Relaxed crystal structures

Pr4CuS3 (I4/mmm), relaxed in r2SCAN:
{"group": "I4/mmm", "cell": {"a": 5.854, "c": 11.679}, "sites": [["Pr", "4c", 0, 0.5, 0], ["Pr", "4e", 0, 0, 0.2534], ["Cu", "2a", 0, 0, 0], ["S", "2b", 0, 0, 0.5], ["S", "4d", 0, 0.5, 0.25]]}

Pr4CuS3 (R-3m), relaxed in r2SCAN:
{"group": "R-3m", "cell": {"a": 4.107, "c": 41.291}, "sites": [["Cu", "3a", 0, 0, 0], ["Pr", "6c", 0, 0, 0.1248], ["Pr", "6c", 0, 0, 0.3769], ["S", "6c", 0, 0, 0.2482], ["S", "3b", 0, 0, 0.5]]}
